Relaxed surfaces of ThNa2P2 (P-3m1)

Miller indices refer to the conventional cell with roughly a = 4.4 Å, c = 7.5 Å. A slab's termination, or an adsorbate's site, needn't be the most stable one. Unless it was free, the lattice is the bulk crystal's, which may come from another functional.

A (0001) slab (4 Na, 4 P and 2 Th atoms), relaxed in PBE:
10
Lattice="4.3918 0 0 -2.1959 3.8034 0 0 0 28.6026" pbc="T T F"
Na 2.196 1.268 7.852
P 0 2.536 9.102
Th 0 0 10.602
P 2.196 1.268 12.102
Na 0 2.536 13.388
Na 2.196 1.268 15.215
P 0 2.536 16.5
Th 0 0 18.001
P 2.196 1.268 19.5
Na 0 2.536 20.751

A (10-11) slab (10 Na, 10 P and 5 Th atoms), relaxed in PBE:
25
Lattice="4.3918 0 0 2.1959 8.3244 0 0 0 31.1151" pbc="T T F"
Na 2.196 1.824 7.622
P 4.391 0.144 8.391
Th 4.392 6.668 8.982
P 2.196 4.737 9.225
Na 4.392 2.931 9.681
Na 4.391 0.217 11.224
P 4.391 6.781 11.783
Th 2.196 4.805 12.153
P 4.392 2.928 12.611
Na 2.196 1.206 13.176
Na 4.392 6.739 14.598
P 2.195 5.021 15.103
Th 4.392 3.111 15.558
P 2.196 1.201 16.012
Na 2.196 7.808 16.517
Na 2.196 5.016 17.939
P 4.392 3.294 18.504
Th 2.196 1.417 18.962
P 2.196 7.766 19.332
Na 4.392 6.006 19.891
Na 4.392 3.291 21.434
P 2.195 1.486 21.89
Th 2.196 7.878 22.133
P 4.392 6.078 22.724
Na 2.196 4.398 23.493

A (20-23) slab (14 Na, 14 P and 7 Th atoms), relaxed in PBE:
35
Lattice="4.3918 0 0 2.1959 18.6951 0 0 0 25.2713" pbc="T T F"
Na 2.196 11.996 7.617
P 4.391 10.225 8.132
Na 2.195 4.74 8.339
P 4.391 6.482 8.345
Th 2.196 8.366 8.431
Na 2.196 1.185 9.042
P 2.196 18.205 9.483
P 2.196 14.424 9.719
Th 4.392 16.328 9.781
Na 4.392 12.585 9.861
Na 4.392 9.678 10.934
P 2.196 3.912 11.129
Na 4.392 2.081 11.246
Th 4.392 5.88 11.174
P 2.196 7.879 11.207
Na 2.196 17.837 12.285
Th 2.196 14.053 12.636
P 4.392 16.009 12.561
P 4.392 12.097 12.71
Na 2.196 10.268 12.987
Na 2.196 7.329 14.026
P 4.391 1.531 14.065
Th 2.196 3.529 14.097
P 4.392 5.497 14.142
Na 4.392 18.427 14.337
Na 4.392 15.52 15.41
Th 4.392 11.777 15.491
P 2.196 13.681 15.552
P 2.196 9.9 15.789
Na 4.392 8.225 16.229
Th 4.392 1.044 16.84
P 2.197 2.928 16.926
Na 4.392 4.67 16.933
P 4.392 17.88 17.14
Na 2.196 16.109 17.654

A (10-12) slab (12 Na, 12 P and 6 Th atoms), relaxed in PBE:
30
Lattice="4.3918 0 0 0 10.6156 0 0 0 29.3444" pbc="T T F"
Na 2.196 4.372 7.709
P 0 6.092 7.945
Na 2.196 0.929 8.157
Th 2.196 7.938 8.312
P 0 9.815 8.317
Na 0 1.34 10.409
P 2.196 3.182 10.412
Th 0 5.12 10.666
P 2.196 7.112 10.988
Na 0 8.927 11.027
P 0 0.481 13.174
Na 2.196 9.291 13.16
Th 2.196 2.418 13.313
P 0 4.373 13.512
Na 2.196 6.164 13.611
Na 0 6.606 15.733
P 2.196 8.397 15.832
Th 0 10.352 16.031
P 2.196 1.673 16.17
Na 0 3.478 16.184
Na 2.196 3.842 18.318
P 0 5.658 18.357
Th 2.196 7.65 18.678
Na 2.196 0.814 18.935
P 0 9.588 18.933
P 2.196 2.954 21.028
Th 0 4.831 21.032
Na 0 1.225 21.187
P 2.196 6.678 21.399
Na 0 8.398 21.635
